Relaxed structures from a DFT study of interstitial H at the C core of the Lomer edge dislocation in SiC (F-43m)

They can include metastable forms and reference structures, such as a clean host or a free molecule. Learned potentials proposed many of the starting structures, and made any amorphous part.

The defect in the dipole's cell (C280HSi280, net moment 0.7 μB), relaxed in r2SCAN:
561
Lattice="15.3561 -15.482 -1.5404 15.3562 15.482 1.5401 0 0 12.3218" pbc="T T T"
Si 15.319 -13.82 0.001
C 13.92 -12.651 0.001
C 16.972 -12.724 0
Si 15.751 -9.398 0
Si 18.831 -9.441 0.001
Si 12.739 -9.324 0
Si 9.729 -9.213 0
C 20.431 -8.354 0.001
C 14.276 -8.267 0
C 17.314 -8.305 0
C 8.188 -8.199 0
C 11.27 -8.211 0
Si 6.649 -5.164 0
Si 9.725 -5.164 0
Si 12.734 -5.075 0
Si 15.731 -4.99 -0.001
Si 18.823 -4.949 0
Si 21.981 -4.863 -0.01
Si 25.108 -4.863 -0.009
C 8.188 -4.179 0
C 5.179 -4.061 0
C 11.196 -4.06 0
C 14.161 -3.906 -0.001
C 17.211 -3.86 -0.001
C 20.333 -3.793 0
C 26.755 -3.793 0.001
C 23.544 -3.668 -0.031
Si 7.037 -1.041 0
Si 9.336 -1.041 0
Si 4.181 -0.677 0.001
Si 12.192 -0.676 0
Si 1.132 -0.582 0.001
Si 15.242 -0.581 -0.001
Si 18.347 -0.515 -0.002
Si 28.74 -0.516 -0.001
Si 21.532 -0.373 -0.002
Si 25.557 -0.373 -0.001
C 15.072 -14.905 1.541
Si 14.078 -11.565 1.541
Si 17.128 -11.631 1.541
C 18.762 -10.561 1.541
C 15.667 -10.49 1.54
C 12.677 -10.378 1.54
Si 8.187 -7.186 1.54
Si 11.272 -7.19 1.54
Si 14.288 -7.199 1.54
Si 17.328 -7.193 1.54
Si 20.44 -7.199 1.539
Si 23.544 -7.2 1.539
C 6.641 -6.179 1.54
C 9.734 -6.179 1.54
C 12.777 -6.121 1.54
C 15.786 -6.083 1.54
C 18.866 -6.075 1.54
C 21.989 -6.03 1.537
Si 8.187 -3.176 1.54
Si 5.25 -3.018 1.541
Si 11.123 -3.018 1.54
Si 14.038 -2.822 1.54
Si 17.094 -2.759 1.539
Si 20.256 -2.669 1.537
Si 26.832 -2.669 1.538
Si 23.545 -2.545 1.518
C 6.771 -2.05 1.54
C 9.603 -2.05 1.54
C 3.932 -1.758 1.541
C 12.442 -1.757 1.54
C 15.46 -1.668 1.54
C 18.554 -1.61 1.539
C 28.533 -1.611 1.54
C 21.765 -1.479 1.54
C 25.323 -1.479 1.54
Si 6.238 1.437 1.541
Si 10.135 1.438 1.54
Si 3.053 1.599 1.541
Si 13.321 1.6 1.54
Si 16.411 1.663 1.54
Si 19.432 1.756 1.54
Si 27.656 1.756 1.541
Si 22.255 2.073 1.537
Si 24.834 2.073 1.539
C 8.188 2.409 1.541
C 4.783 2.655 1.541
C 11.592 2.655 1.54
C 14.759 2.757 1.54
C 17.812 2.83 1.541
C 20.703 3.042 1.54
C 26.386 3.042 1.54
C 23.544 3.314 1.54
Si 6.624 5.948 1.541
Si 9.752 5.949 1.541
Si 12.9 6.041 1.541
Si 15.981 6.085 1.541
Si 18.993 6.158 1.54
Si 22.002 6.269 1.54
C 8.188 7.11 1.542
C 11.3 7.127 1.542
C 14.417 7.176 1.541
C 17.455 7.214 1.541
C 20.461 7.271 1.541
Si 18.997 10.408 1.541
Si 12.909 10.533 1.541
Si 16 10.492 1.541
C 14.52 11.621 1.541
C 17.569 11.575 1.541
Si 15.319 -13.82 3.081
C 13.92 -12.652 3.08
C 16.972 -12.725 3.08
Si 15.751 -9.398 3.08
Si 18.832 -9.44 3.08
Si 12.739 -9.324 3.081
Si 9.729 -9.213 3.081
C 20.434 -8.351 3.08
C 14.276 -8.267 3.08
C 17.314 -8.305 3.08
C 8.188 -8.199 3.08
C 11.27 -8.211 3.08
Si 6.649 -5.164 3.081
Si 9.726 -5.164 3.08
Si 12.734 -5.074 3.08
Si 15.732 -4.99 3.08
Si 18.823 -4.948 3.08
Si 21.972 -4.876 3.08
Si 25.116 -4.876 3.081
C 8.188 -4.179 3.08
C 5.178 -4.061 3.081
C 11.197 -4.06 3.08
C 14.162 -3.906 3.08
C 17.213 -3.859 3.08
C 20.338 -3.79 3.08
C 26.75 -3.79 3.081
C 23.544 -3.687 3.08
Si 7.037 -1.041 3.08
Si 9.337 -1.041 3.08
Si 4.18 -0.677 3.081
Si 12.193 -0.676 3.08
Si 1.129 -0.583 3.081
Si 15.245 -0.582 3.08
Si 18.352 -0.517 3.08
Si 28.736 -0.517 3.081
Si 21.549 -0.374 3.08
Si 25.539 -0.374 3.081
C 5.9 0.377 3.081
C 10.474 0.378 3.08
C 2.803 0.516 3.081
C 13.572 0.516 3.08
C 16.659 0.578 3.08
C 19.756 0.674 3.08
C 27.332 0.674 3.081
C 22.727 1.063 3.08
C 24.361 1.062 3.081
Si 8.188 3.581 3.081
Si 4.911 3.763 3.081
Si 11.464 3.763 3.081
Si 14.603 3.851 3.081
Si 17.653 3.917 3.08
Si 20.609 4.092 3.08
Si 26.479 4.092 3.081
Si 23.544 4.278 3.08
C 6.598 4.783 3.081
C 9.778 4.784 3.081
C 12.969 4.921 3.081
C 16.065 4.992 3.081
C 19.055 5.103 3.081
C 22.014 5.264 3.08
C 25.074 5.264 3.08
Si 11.292 8.283 3.08
Si 14.404 8.289 3.081
Si 17.443 8.283 3.081
Si 20.458 8.292 3.081
C 12.866 9.406 3.082
C 15.945 9.398 3.081
C 18.954 9.361 3.081
C 9.742 9.452 3.078
Si 14.637 12.723 3.08
Si 17.692 12.66 3.081
C 16.271 13.813 3.081
C 15.075 -14.904 4.621
Si 14.078 -11.566 4.621
Si 17.128 -11.631 4.62
C 18.762 -10.561 4.62
C 15.667 -10.49 4.62
C 12.677 -10.378 4.62
Si 8.187 -7.187 4.621
Si 11.272 -7.191 4.621
Si 14.288 -7.199 4.62
Si 17.328 -7.193 4.62
Si 20.44 -7.199 4.621
Si 23.544 -7.2 4.621
C 6.641 -6.179 4.621
C 9.734 -6.179 4.621
C 12.777 -6.121 4.62
C 15.786 -6.083 4.62
C 18.866 -6.075 4.62
C 21.989 -6.03 4.623
Si 8.187 -3.176 4.621
Si 5.25 -3.018 4.621
Si 11.123 -3.018 4.62
Si 14.038 -2.822 4.62
Si 17.094 -2.759 4.621
Si 20.256 -2.669 4.622
Si 26.832 -2.669 4.624
Si 23.545 -2.545 4.642
C 6.771 -2.05 4.621
C 9.603 -2.05 4.62
C 3.932 -1.758 4.621
C 12.443 -1.757 4.62
C 15.46 -1.668 4.62
C 18.554 -1.61 4.621
C 28.533 -1.611 4.622
C 21.765 -1.479 4.62
C 25.322 -1.479 4.621
Si 6.238 1.437 4.621
Si 10.135 1.438 4.621
Si 3.053 1.599 4.621
Si 13.321 1.6 4.62
Si 16.412 1.662 4.62
Si 19.432 1.756 4.62
Si 27.656 1.756 4.621
Si 22.255 2.073 4.622
Si 24.834 2.073 4.623
C 8.188 2.409 4.621
C 4.783 2.655 4.621
C 11.592 2.655 4.621
C 14.759 2.757 4.62
C 17.812 2.83 4.62
C 20.703 3.042 4.62
C 26.386 3.042 4.621
C 23.544 3.314 4.621
Si 6.624 5.95 4.621
Si 9.751 5.95 4.621
Si 12.899 6.042 4.621
Si 15.98 6.084 4.621
Si 18.993 6.158 4.62
Si 22.002 6.269 4.62
C 8.188 7.113 4.621
C 11.298 7.131 4.621
C 14.417 7.176 4.621
C 17.455 7.214 4.621
C 20.461 7.271 4.621
Si 18.996 10.408 4.621
Si 12.909 10.534 4.621
Si 15.999 10.492 4.621
C 14.518 11.622 4.621
C 17.568 11.575 4.621
Si 15.321 -13.819 6.162
C 13.921 -12.651 6.16
C 16.974 -12.724 6.161
Si 15.751 -9.398 6.161
Si 18.831 -9.441 6.16
Si 12.739 -9.324 6.161
Si 9.729 -9.213 6.161
C 20.431 -8.354 6.159
C 14.276 -8.267 6.16
C 17.314 -8.305 6.16
C 8.188 -8.199 6.161
C 11.27 -8.211 6.161
Si 6.649 -5.164 6.161
Si 9.725 -5.164 6.161
Si 12.734 -5.075 6.16
Si 15.731 -4.99 6.16
Si 18.823 -4.949 6.16
Si 21.981 -4.863 6.17
Si 25.108 -4.863 6.171
C 8.188 -4.179 6.161
C 5.179 -4.061 6.161
C 11.196 -4.06 6.16
C 14.161 -3.907 6.16
C 17.211 -3.86 6.161
C 20.333 -3.793 6.16
C 26.755 -3.793 6.161
C 23.544 -3.668 6.192
Si 7.037 -1.041 6.161
Si 9.336 -1.041 6.161
Si 4.181 -0.677 6.162
Si 12.192 -0.676 6.161
Si 1.131 -0.582 6.162
Si 15.242 -0.581 6.161
Si 18.347 -0.515 6.161
Si 28.74 -0.516 6.163
Si 21.532 -0.373 6.161
Si 25.556 -0.373 6.163
C 5.901 0.377 6.161
C 10.473 0.378 6.161
C 2.804 0.516 6.161
C 13.57 0.517 6.161
C 16.656 0.579 6.161
C 19.749 0.679 6.158
C 27.339 0.678 6.159
C 22.725 1.059 6.162
C 24.363 1.058 6.163
Si 8.188 3.581 6.16
Si 4.911 3.763 6.161
Si 11.464 3.763 6.16
Si 14.603 3.851 6.16
Si 17.653 3.916 6.16
Si 20.608 4.092 6.161
Si 26.48 4.092 6.161
Si 23.544 4.279 6.161
C 6.598 4.783 6.16
C 9.778 4.784 6.16
C 12.969 4.921 6.16
C 16.065 4.992 6.161
C 19.055 5.103 6.161
C 22.014 5.265 6.161
C 25.074 5.264 6.161
Si 11.292 8.283 6.162
Si 14.404 8.289 6.161
Si 17.443 8.283 6.161
Si 20.458 8.292 6.161
C 12.866 9.406 6.161
C 15.945 9.398 6.161
C 18.954 9.361 6.161
C 9.742 9.452 6.164
Si 14.637 12.723 6.162
Si 17.692 12.66 6.162
C 16.271 13.813 6.162
C 15.077 -14.903 7.702
Si 14.079 -11.566 7.701
Si 17.128 -11.631 7.701
C 18.762 -10.56 7.701
C 15.667 -10.49 7.701
C 12.677 -10.378 7.701
Si 8.187 -7.187 7.701
Si 11.272 -7.191 7.701
Si 14.288 -7.199 7.701
Si 17.327 -7.193 7.701
Si 20.438 -7.203 7.698
Si 23.544 -7.205 7.699
C 6.641 -6.179 7.701
C 9.734 -6.179 7.701
C 12.777 -6.121 7.701
C 15.786 -6.084 7.7
C 18.865 -6.076 7.7
C 21.983 -6.044 7.697
Si 8.187 -3.176 7.701
Si 5.251 -3.018 7.702
Si 11.123 -3.018 7.701
Si 14.035 -2.822 7.701
Si 17.087 -2.758 7.702
Si 20.239 -2.667 7.697
Si 26.849 -2.667 7.698
C 6.772 -2.05 7.701
C 9.603 -2.05 7.701
C 3.934 -1.758 7.702
C 12.44 -1.757 7.701
C 15.455 -1.668 7.701
C 18.541 -1.609 7.702
C 28.547 -1.61 7.703
C 21.708 -1.473 7.685
C 25.379 -1.473 7.686
Si 6.239 1.437 7.701
Si 10.134 1.438 7.701
Si 3.054 1.6 7.702
Si 13.32 1.6 7.701
Si 16.41 1.663 7.701
Si 19.431 1.756 7.702
Si 27.657 1.756 7.703
Si 22.254 2.073 7.702
Si 24.835 2.074 7.703
C 8.188 2.409 7.701
C 4.784 2.656 7.701
C 11.591 2.655 7.701
C 14.758 2.758 7.701
C 17.811 2.831 7.7
C 20.702 3.042 7.7
C 26.386 3.043 7.7
C 23.544 3.315 7.7
Si 6.624 5.948 7.7
Si 9.752 5.948 7.7
Si 12.9 6.041 7.7
Si 15.981 6.084 7.701
Si 18.993 6.158 7.701
Si 22.002 6.269 7.701
C 8.188 7.11 7.7
C 11.3 7.127 7.7
C 14.417 7.176 7.701
C 17.455 7.214 7.701
C 20.461 7.271 7.701
Si 18.997 10.407 7.702
Si 12.909 10.532 7.702
Si 16 10.492 7.702
C 14.52 11.621 7.702
C 17.57 11.575 7.702
Si 23.545 -2.454 7.834
Si 15.321 -13.819 9.242
C 13.921 -12.651 9.242
C 16.974 -12.724 9.242
Si 15.751 -9.398 9.241
Si 18.832 -9.441 9.241
Si 12.739 -9.324 9.242
Si 9.729 -9.213 9.241
C 20.432 -8.354 9.241
C 14.276 -8.267 9.241
C 17.314 -8.305 9.241
C 8.188 -8.199 9.241
C 11.27 -8.211 9.241
Si 6.649 -5.164 9.241
Si 9.725 -5.164 9.241
Si 12.733 -5.075 9.241
Si 15.73 -4.991 9.241
Si 18.824 -4.948 9.241
Si 21.978 -4.896 9.241
Si 25.111 -4.896 9.242
C 8.188 -4.179 9.241
C 5.179 -4.061 9.242
C 11.196 -4.06 9.241
C 14.161 -3.907 9.241
C 17.209 -3.861 9.241
C 20.336 -3.792 9.241
C 23.544 -3.781 9.241
C 26.752 -3.793 9.242
H 23.543 -1.428 9.241
Si 7.037 -1.041 9.241
Si 9.336 -1.041 9.241
Si 4.182 -0.676 9.242
Si 12.191 -0.675 9.241
Si 1.133 -0.581 9.242
Si 15.241 -0.581 9.241
Si 18.346 -0.514 9.241
Si 28.741 -0.514 9.242
Si 21.55 -0.381 9.241
Si 25.54 -0.381 9.242
C 5.902 0.378 9.242
C 10.473 0.378 9.241
C 2.805 0.517 9.242
C 13.569 0.517 9.241
C 16.654 0.58 9.241
C 19.747 0.681 9.241
C 27.341 0.681 9.242
C 22.725 1.065 9.241
C 24.363 1.065 9.242
Si 8.188 3.581 9.241
Si 4.911 3.763 9.241
Si 11.464 3.764 9.241
Si 14.603 3.852 9.241
Si 17.653 3.916 9.241
Si 20.608 4.092 9.241
Si 26.48 4.092 9.242
Si 23.544 4.278 9.241
C 6.598 4.783 9.241
C 9.778 4.783 9.241
C 12.969 4.921 9.241
C 16.065 4.992 9.242
C 19.054 5.103 9.242
C 22.014 5.264 9.241
C 25.074 5.264 9.241
Si 11.294 8.279 9.239
Si 14.404 8.289 9.242
Si 17.443 8.283 9.242
Si 20.458 8.292 9.241
C 9.749 9.438 9.238
C 12.867 9.405 9.242
C 15.945 9.397 9.242
C 18.954 9.361 9.242
Si 14.644 12.723 9.243
Si 17.695 12.66 9.242
C 16.276 13.813 9.242
Si 23.545 -2.454 10.648
C 15.075 -14.904 10.782
Si 14.078 -11.566 10.782
Si 17.128 -11.631 10.782
C 18.762 -10.561 10.782
C 15.667 -10.49 10.782
C 12.677 -10.378 10.782
Si 8.187 -7.187 10.782
Si 11.272 -7.191 10.782
Si 14.288 -7.199 10.781
Si 17.327 -7.193 10.781
Si 20.438 -7.203 10.784
Si 23.544 -7.205 10.783
C 6.641 -6.179 10.782
C 9.734 -6.179 10.782
C 12.777 -6.121 10.781
C 15.786 -6.084 10.781
C 18.865 -6.076 10.781
C 21.983 -6.044 10.785
Si 8.187 -3.176 10.782
Si 5.251 -3.018 10.782
Si 11.123 -3.018 10.781
Si 14.035 -2.822 10.781
Si 17.087 -2.758 10.78
Si 20.239 -2.666 10.784
Si 26.849 -2.667 10.786
C 6.772 -2.05 10.782
C 9.603 -2.05 10.782
C 3.934 -1.758 10.782
C 12.44 -1.757 10.781
C 15.455 -1.668 10.781
C 18.54 -1.609 10.78
C 28.547 -1.61 10.781
C 21.708 -1.473 10.797
C 25.379 -1.473 10.798
Si 6.239 1.437 10.782
Si 10.134 1.438 10.782
Si 3.054 1.6 10.782
Si 13.32 1.6 10.781
Si 16.41 1.663 10.781
Si 19.431 1.756 10.779
Si 27.657 1.756 10.781
Si 22.254 2.073 10.779
Si 24.834 2.074 10.781
C 8.188 2.409 10.782
C 4.784 2.656 10.782
C 11.591 2.656 10.782
C 14.758 2.758 10.782
C 17.811 2.831 10.782
C 20.702 3.042 10.782
C 26.386 3.043 10.782
C 23.544 3.315 10.782
Si 6.624 5.949 10.782
Si 9.752 5.949 10.782
Si 12.9 6.041 10.782
Si 15.981 6.084 10.782
Si 18.993 6.158 10.781
Si 22.002 6.269 10.781
C 8.188 7.11 10.782
C 11.3 7.128 10.782
C 14.417 7.176 10.782
C 17.455 7.214 10.782
C 20.461 7.271 10.782
Si 18.997 10.407 10.782
Si 12.908 10.534 10.782
Si 16.001 10.491 10.782
C 14.522 11.621 10.782
C 17.57 11.574 10.782
C 5.901 0.377 12.322
C 10.473 0.378 12.322
C 2.804 0.516 12.322
C 13.57 0.517 12.322
C 16.656 0.579 12.321
C 19.749 0.679 12.324
C 27.339 0.679 12.325
C 22.725 1.059 12.32
C 24.363 1.058 12.321
Si 8.188 3.581 12.322
Si 4.911 3.763 12.322
Si 11.464 3.764 12.322
Si 14.603 3.851 12.322
Si 17.653 3.916 12.322
Si 20.608 4.092 12.321
Si 26.48 4.092 12.322
Si 23.544 4.279 12.322
C 6.598 4.783 12.322
C 9.778 4.783 12.322
C 12.969 4.921 12.322
C 16.065 4.992 12.323
C 19.055 5.104 12.322
C 22.014 5.265 12.322
C 25.074 5.264 12.322
Si 11.294 8.279 12.325
Si 14.404 8.289 12.322
Si 17.443 8.283 12.322
Si 20.458 8.292 12.322
C 9.749 9.438 12.326
C 12.866 9.405 12.323
C 15.945 9.398 12.323
C 18.954 9.361 12.322
Si 14.644 12.723 12.321
Si 17.695 12.66 12.322
C 16.276 13.813 12.322
